Relaxed surfaces of Mn5Sc2S8 (I4/mmm)

Miller indices refer to the conventional cell with roughly a = 7.4 Å, c = 10.4 Å. A slab's termination, or an adsorbate's site, needn't be the most stable one. Unless it was free, the lattice is the bulk crystal's, which may come from another functional.

A (110) slab (10 Mn, 16 S and 4 Sc atoms, net moment 8.9 μB), relaxed in r2SCAN with the first 15 atoms held:
30
Lattice="7.3196 0 0 -0.1093 7.3296 0 0 0 22.6244" pbc="T T F"
Mn 3.66 0 10.032
S 1.794 1.825 10.032
S 5.398 1.899 10.03
Mn -0.055 3.665 10.032
Mn 3.605 3.665 10.032
S 1.812 5.431 10.034
S 5.416 5.505 10.031
S 0.008 0.002 12.591
S 3.666 0 12.604
Sc 1.81 1.834 12.602
Mn 5.47 1.834 12.602
S -0.046 3.669 12.6
S 3.612 3.667 12.613
Mn 1.755 5.499 12.602
Sc 5.415 5.499 12.602
S 7.189 7.318 7.045
S 3.58 3.659 7.24
S 7.239 3.648 7.368
S 3.53 7.318 7.357
Sc 1.769 1.789 7.604
Mn 1.641 5.536 7.643
Sc 5.4 5.516 7.601
Mn 5.487 1.75 7.657
Mn -0.082 7.324 15.045
Mn 3.702 0.029 15.137
Mn -0.014 3.686 15.134
S 1.712 1.723 15.153
S 5.633 1.694 15.163
S 1.63 5.642 15.171
S 5.538 5.611 15.152

A (001) slab (10 Mn, 16 S and 4 Sc atoms, net moment 9.9 μB), relaxed in r2SCAN with the first 15 atoms held:
30
Lattice="7.2609 0 0 0 7.2795 0 0 0 22.82" pbc="T T F"
Sc 3.652 0 10.152
S 1.829 1.812 10.152
S 5.476 1.812 10.151
Sc 0.022 3.64 10.152
Mn 3.652 3.64 10.152
S 1.829 5.467 10.152
S 5.476 5.467 10.151
S 3.655 3.64 12.668
S 3.655 0 12.76
Mn 1.843 1.82 12.761
Mn 5.473 1.82 12.761
S 0.03 3.64 12.761
Mn 1.843 5.46 12.761
Mn 5.473 5.46 12.761
S 0.03 0 12.853
S 0.007 0 7.104
S 3.642 3.64 7.477
S 3.644 0 7.587
S 0.012 3.64 7.582
Mn 1.756 1.755 7.668
Mn 5.513 1.769 7.681
Mn 1.756 5.524 7.668
Mn 5.513 5.51 7.681
Mn 0.063 0 15.255
Sc 3.672 0 15.256
Sc 0.034 3.64 15.257
S 1.827 1.791 15.41
S 5.52 1.784 15.41
S 1.827 5.488 15.41
S 5.52 5.495 15.41

A (310) slab (25 Mn, 40 S and 10 Sc atoms, net moment 24.8 μB), relaxed in r2SCAN with the first 30 atoms held:
75
Lattice="10.436 0 0 5.1952 11.4834 0 0 0 27.5719" pbc="T T F"
Mn 2.605 2.298 12.057
S 5.215 2.309 12.062
Mn 7.823 2.298 12.057
S 10.432 2.288 12.053
Sc 5.203 8.04 12.057
S 7.811 8.043 12.056
Sc 10.421 8.04 12.057
S 13.031 8.037 12.058
S 2.509 4.6 13.207
S 7.912 4.594 13.209
Mn 10.428 4.597 13.208
S 5.199 10.344 13.198
Mn 7.808 10.339 13.208
S 10.417 10.333 13.218
Mn 13.026 10.339 13.208
S 2.61 1.151 14.36
Sc 5.218 1.154 14.359
S 7.826 1.156 14.358
Sc 10.436 1.154 14.359
S 5.206 6.885 14.354
Mn 7.816 6.895 14.359
S 10.425 6.906 14.363
Mn 13.034 6.895 14.359
S 10.432 3.447 15.519
Mn 2.605 3.452 15.509
S 5.215 3.458 15.5
Mn 7.823 3.452 15.509
Mn 5.203 9.194 15.509
S 7.719 9.197 15.508
S 13.122 9.191 15.51
S 10.194 4.586 7.509
S 5.462 4.691 7.543
Mn 7.84 4.864 7.788
Mn 10.435 6.794 8.618
S 12.959 7.118 8.647
Mn 5.005 6.812 8.726
S 7.909 7.099 8.71
Sc 10.481 3.584 9.697
Sc 5.184 3.657 9.735
S 2.608 3.416 9.773
S 7.823 3.399 9.841
S 5.221 9.05 9.759
S 10.398 9.139 9.809
Mn 13.102 9.246 9.834
Mn 7.744 9.285 9.864
Mn 2.644 5.712 10.704
Mn 7.779 5.712 10.89
S 10.44 5.746 10.93
S 12.838 11.441 10.945
S 5.187 5.729 11.017
Mn 10.392 11.397 11.027
S 7.964 11.457 10.958
Sc 5.196 5.756 16.473
Sc 10.354 5.797 16.513
S 10.437 11.301 16.632
S 7.803 5.71 16.671
S 12.998 5.793 16.75
Mn 7.942 11.394 16.656
Mn 13.03 11.446 16.67
S 5.206 11.465 16.809
Mn 12.521 8.069 17.506
Mn 7.826 8.137 17.679
S 7.688 2.196 17.756
S 2.84 2.321 17.752
Mn 5.249 1.942 17.937
S 5.37 7.743 18.043
S 10.225 7.711 18.25
Sc 5.047 10.064 18.883
Sc 10.337 10.292 18.901
Mn 1.309 1.168 18.992
S 12.949 9.886 18.996
S 7.73 10.313 19.013
Mn 7.855 0.831 19.754
S 5.497 0.824 20.183
S 10.113 0.484 20.492
